Relaxed structures from a DFT study of the Si adatom on Pd-terminated Fe2P-type Pd2Si(10-11)

They can include metastable forms and reference structures, such as a clean host or a free molecule. Learned potentials proposed many of the starting structures, and made any amorphous part.

A slab (Pd57Si31), relaxed in r2SCAN with the first 36 atoms held:
88
Lattice="9.7071 6.6082 0 -9.7071 6.6082 0 0 0 24" pbc="T T F"
Si -6.471 4.482 6.5
Si 0 4.482 6.5
Si 6.471 4.482 6.5
Pd -2.379 4.156 6.704
Pd 4.092 4.156 6.704
Pd 0.856 10.764 6.704
Pd -7.745 6.708 7.174
Pd -1.273 6.708 7.174
Pd 5.198 6.708 7.174
Pd 1.523 2.898 7.49
Pd -1.713 9.506 7.49
Pd 4.759 9.506 7.49
Pd -4.509 5.696 7.806
Pd 1.962 5.696 7.806
Pd -1.273 12.304 7.806
Pd -2.379 1.64 8.276
Pd -5.615 8.248 8.276
Pd 0.856 8.248 8.276
Si 0 1.314 8.48
Si -3.236 7.922 8.48
Si 3.236 7.922 8.48
Si -3.236 3.826 8.975
Pd -0.689 3.826 8.975
Si 3.236 3.826 8.975
Pd -3.925 10.434 8.975
Si 0 10.434 8.975
Pd 2.547 10.434 8.975
Si -6.471 6.338 9.469
Si 0 6.338 9.469
Si 6.471 6.338 9.469
Pd -2.379 6.011 9.673
Pd 4.092 6.011 9.673
Pd 0.856 12.619 9.673
Pd 1.962 1.955 10.143
Pd -1.273 8.563 10.143
Pd 5.198 8.563 10.143
Pd -4.944 4.765 10.422
Pd 1.532 4.758 10.421
Pd -1.695 11.376 10.428
Pd -1.296 0.954 10.812
Pd -4.533 7.572 10.79
Pd 1.935 7.552 10.805
Pd -2.39 3.522 11.342
Pd 4.084 3.526 11.329
Si 3.227 9.741 11.34
Pd 0.856 10.117 11.332
Si -0.019 3.158 11.353
Si -3.236 9.761 11.368
Pd 5.817 5.737 11.94
Pd -7.148 5.763 11.932
Si -3.25 5.751 11.906
Pd -0.654 5.754 11.935
Si 3.218 5.728 11.963
Si 0.001 12.336 11.965
Si -6.459 8.185 12.466
Si 0.007 8.191 12.52
Si 6.5 8.18 12.509
Pd 0.843 1.319 12.626
Pd 4.091 7.872 12.602
Pd -2.395 7.904 12.655
Pd -4.687 3.89 13.029
Pd 1.832 3.964 13.041
Pd -1.38 10.524 13.039
Pd -4.893 6.654 13.497
Pd 8.058 6.635 13.568
Pd 1.58 6.706 13.594
Pd -1.278 2.758 13.903
Pd -4.434 9.434 13.855
Pd 2.115 9.46 13.865
Pd -2.454 5.295 14.163
Si -0.078 5.027 14.288
Si 6.416 5.03 14.326
Pd 4.048 5.335 14.295
Pd 0.789 11.9 14.3
Si -6.534 5.053 14.397
Si 3.214 3.139 14.916
Pd -0.765 7.408 14.91
Pd -7.189 7.457 14.859
Pd 5.768 7.563 14.86
Si -0.007 9.666 14.914
Si 0.124 0.999 14.971
Si 3.392 7.656 14.973
Si -3.286 3.25 15.085
Si -3.192 7.552 15.133
Pd 0.953 3.181 15.476
Pd -2.28 9.75 15.487
Pd 4.181 9.859 15.688
Si -4.454 5.572 15.833

A slab (Pd57Si31), relaxed in r2SCAN with the first 36 atoms held:
88
Lattice="9.7071 6.6082 0 -9.7071 6.6082 0 0 0 24" pbc="T T F"
Si -6.471 4.482 6.5
Si 0 4.482 6.5
Si 6.471 4.482 6.5
Pd -2.379 4.156 6.704
Pd 4.092 4.156 6.704
Pd 0.856 10.764 6.704
Pd -7.745 6.708 7.174
Pd -1.273 6.708 7.174
Pd 5.198 6.708 7.174
Pd 1.523 2.898 7.49
Pd -1.713 9.506 7.49
Pd 4.759 9.506 7.49
Pd -4.509 5.696 7.806
Pd 1.962 5.696 7.806
Pd -1.273 12.304 7.806
Pd -2.379 1.64 8.276
Pd -5.615 8.248 8.276
Pd 0.856 8.248 8.276
Si 0 1.314 8.48
Si -3.236 7.922 8.48
Si 3.236 7.922 8.48
Si -3.236 3.826 8.975
Pd -0.689 3.826 8.975
Si 3.236 3.826 8.975
Pd -3.925 10.434 8.975
Si 0 10.434 8.975
Pd 2.547 10.434 8.975
Si -6.471 6.338 9.469
Si 0 6.338 9.469
Si 6.471 6.338 9.469
Pd -2.379 6.011 9.673
Pd 4.092 6.011 9.673
Pd 0.856 12.619 9.673
Pd 1.962 1.955 10.143
Pd -1.273 8.563 10.143
Pd 5.198 8.563 10.143
Pd -4.939 4.759 10.421
Pd 1.54 4.768 10.428
Pd -1.708 11.374 10.422
Pd -1.297 0.965 10.789
Pd -4.536 7.553 10.806
Pd 1.939 7.561 10.812
Pd -2.387 3.527 11.329
Pd 4.091 3.509 11.333
Si -3.245 9.742 11.341
Pd 0.846 10.13 11.341
Si 0 3.152 11.368
Si 3.217 9.766 11.352
Pd -0.654 5.738 11.941
Pd -7.126 5.752 11.934
Pd 5.795 5.762 11.933
Si -0.015 12.358 11.906
Si -3.253 5.728 11.963
Si 3.236 5.727 11.965
Si -6.464 8.189 12.519
Si 0.028 8.181 12.51
Si 6.483 8.185 12.466
Pd -2.38 7.872 12.602
Pd 4.078 7.926 12.625
Pd 0.841 1.294 12.654
Pd 1.853 3.916 13.039
Pd -4.639 3.964 13.04
Pd -1.452 10.499 13.029
Pd 8.05 6.654 13.497
Pd 1.587 6.636 13.567
Pd -4.891 6.705 13.593
Pd -1.195 2.827 13.853
Pd 1.958 9.366 13.903
Pd -4.358 9.459 13.865
Pd 0.782 11.903 14.163
Si -6.55 5.025 14.287
Si -0.055 5.031 14.328
Pd -2.423 5.335 14.296
Pd 4.023 5.291 14.299
Si 6.408 5.052 14.398
Si -3.256 3.136 14.913
Si 3.228 3.058 14.914
Pd -7.236 7.409 14.909
Pd 5.753 7.455 14.858
Pd -0.704 7.561 14.86
Si 3.359 7.608 14.971
Si -3.079 7.655 14.973
Si 0.044 0.944 15.131
Si -0.051 9.857 15.085
Pd 0.955 3.141 15.489
Pd 4.19 9.788 15.474
Pd -2.291 9.857 15.687
Si -1.218 12.18 15.832

A slab (Pd57Si31), relaxed in r2SCAN with the first 36 atoms held:
88
Lattice="9.7071 6.6082 0 -9.7071 6.6082 0 0 0 24" pbc="T T F"
Si -6.471 4.482 6.5
Si 0 4.482 6.5
Si 6.471 4.482 6.5
Pd -2.379 4.156 6.704
Pd 4.092 4.156 6.704
Pd 0.856 10.764 6.704
Pd -7.745 6.708 7.174
Pd -1.273 6.708 7.174
Pd 5.198 6.708 7.174
Pd 1.523 2.898 7.49
Pd -1.713 9.506 7.49
Pd 4.759 9.506 7.49
Pd -4.509 5.696 7.806
Pd 1.962 5.696 7.806
Pd -1.273 12.304 7.806
Pd -2.379 1.64 8.276
Pd -5.615 8.248 8.276
Pd 0.856 8.248 8.276
Si 0 1.314 8.48
Si -3.236 7.922 8.48
Si 3.236 7.922 8.48
Si -3.236 3.826 8.975
Pd -0.689 3.826 8.975
Si 3.236 3.826 8.975
Pd -3.925 10.434 8.975
Si 0 10.434 8.975
Pd 2.547 10.434 8.975
Si -6.471 6.338 9.469
Si 0 6.338 9.469
Si 6.471 6.338 9.469
Pd -2.379 6.011 9.673
Pd 4.092 6.011 9.673
Pd 0.856 12.619 9.673
Pd 1.962 1.955 10.143
Pd -1.273 8.563 10.143
Pd 5.198 8.563 10.143
Pd -4.944 4.767 10.431
Pd 1.534 4.766 10.419
Pd -1.701 11.367 10.441
Pd -1.293 0.958 10.796
Pd -4.503 7.577 10.792
Pd 1.961 7.563 10.813
Pd -2.405 3.521 11.349
Pd 4.077 3.52 11.327
Pd 0.859 10.135 11.286
Si -0.026 3.172 11.354
Si 3.237 9.741 11.364
Si -3.246 9.758 11.364
Pd -0.658 5.747 11.947
Pd 5.814 5.726 11.934
Pd -7.14 5.775 11.943
Si -3.259 5.732 11.953
Si 3.223 5.737 11.966
Si 0.001 12.343 11.951
Si -6.475 8.194 12.491
Si 0.039 8.195 12.462
Si 6.506 8.159 12.495
Pd 0.827 1.324 12.626
Pd -2.359 7.899 12.64
Pd 4.117 7.873 12.654
Pd 1.843 3.956 13.041
Pd -4.69 3.942 13.062
Pd -1.331 10.495 13.054
Pd -4.892 6.696 13.531
Pd 8.058 6.637 13.553
Pd 1.567 6.693 13.602
Pd 2.104 9.483 13.742
Pd -4.429 9.431 13.846
Pd -1.288 2.767 13.901
Si -0.104 5.004 14.292
Si 6.43 5.026 14.318
Pd -2.483 5.297 14.253
Pd 4.056 5.31 14.283
Pd 0.809 11.955 14.271
Si -6.523 5.106 14.357
Si 3.212 3.146 14.945
Pd -0.733 7.382 14.908
Pd -7.192 7.484 14.876
Pd 5.797 7.475 14.918
Si 0.118 1.005 14.984
Si -3.314 3.173 14.999
Si -3.148 7.609 14.954
Si 0.061 9.804 15.01
Si 3.445 7.568 15.067
Pd 0.939 3.182 15.476
Pd -2.237 9.761 15.49
Pd 4.153 9.802 15.539
Si 1.335 8.021 15.996

A slab (Pd57Si31), relaxed in r2SCAN with the first 36 atoms held:
88
Lattice="9.7071 6.6082 0 -9.7071 6.6082 0 0 0 24" pbc="T T F"
Si -6.471 4.482 6.5
Si 0 4.482 6.5
Si 6.471 4.482 6.5
Pd -2.379 4.156 6.704
Pd 4.092 4.156 6.704
Pd 0.856 10.764 6.704
Pd -7.745 6.708 7.174
Pd -1.273 6.708 7.174
Pd 5.198 6.708 7.174
Pd 1.523 2.898 7.49
Pd -1.713 9.506 7.49
Pd 4.759 9.506 7.49
Pd -4.509 5.696 7.806
Pd 1.962 5.696 7.806
Pd -1.273 12.304 7.806
Pd -2.379 1.64 8.276
Pd -5.615 8.248 8.276
Pd 0.856 8.248 8.276
Si 0 1.314 8.48
Si -3.236 7.922 8.48
Si 3.236 7.922 8.48
Si -3.236 3.826 8.975
Pd -0.689 3.826 8.975
Si 3.236 3.826 8.975
Pd -3.925 10.434 8.975
Si 0 10.434 8.975
Pd 2.547 10.434 8.975
Si -6.471 6.338 9.469
Si 0 6.338 9.469
Si 6.471 6.338 9.469
Pd -2.379 6.011 9.673
Pd 4.092 6.011 9.673
Pd 0.856 12.619 9.673
Pd 1.962 1.955 10.143
Pd -1.273 8.563 10.143
Pd 5.198 8.563 10.143
Pd -4.939 4.764 10.439
Pd 1.528 4.756 10.422
Pd -1.701 11.373 10.454
Pd -1.291 0.955 10.796
Pd 1.933 7.54 10.789
Pd -4.535 7.56 10.799
Pd -2.401 3.531 11.336
Pd 4.082 3.516 11.328
Si 3.22 9.761 11.346
Pd 0.853 10.11 11.268
Si -0.02 3.147 11.357
Si -3.241 9.78 11.377
Pd -0.664 5.783 11.929
Pd 5.808 5.76 11.935
Pd -7.139 5.736 11.957
Si -3.257 5.734 11.967
Si 3.224 5.715 11.95
Si 0.015 12.307 11.982
Si -6.457 8.178 12.507
Si 0.029 8.211 12.51
Si 6.5 8.189 12.495
Pd 0.849 1.283 12.618
Pd -2.388 7.913 12.616
Pd 4.08 7.9 12.588
Pd 1.823 3.928 13.031
Pd -4.668 3.93 13.089
Pd -1.303 10.497 13.085
Pd 1.587 6.655 13.548
Pd 8.065 6.656 13.547
Pd -4.884 6.685 13.572
Pd 1.989 9.404 13.792
Pd -1.216 2.823 13.851
Pd -4.433 9.427 13.851
Si 6.429 5.025 14.286
Si -0.073 5.064 14.306
Pd -2.441 5.328 14.274
Pd 4.038 5.3 14.263
Si -6.502 5.088 14.386
Pd 0.793 11.977 14.361
Pd 5.75 7.49 14.812
Si 3.205 3.139 14.934
Pd -7.201 7.496 14.905
Pd -0.699 7.516 14.852
Si 3.353 7.599 14.93
Si 0.108 1.052 14.965
Si -3.268 3.161 14.969
Si -3.096 7.635 14.96
Si 0.058 9.782 15.253
Pd 0.942 3.218 15.502
Pd -2.268 9.8 15.51
Pd 4.138 9.714 15.586
Si 2.014 10.648 16.271
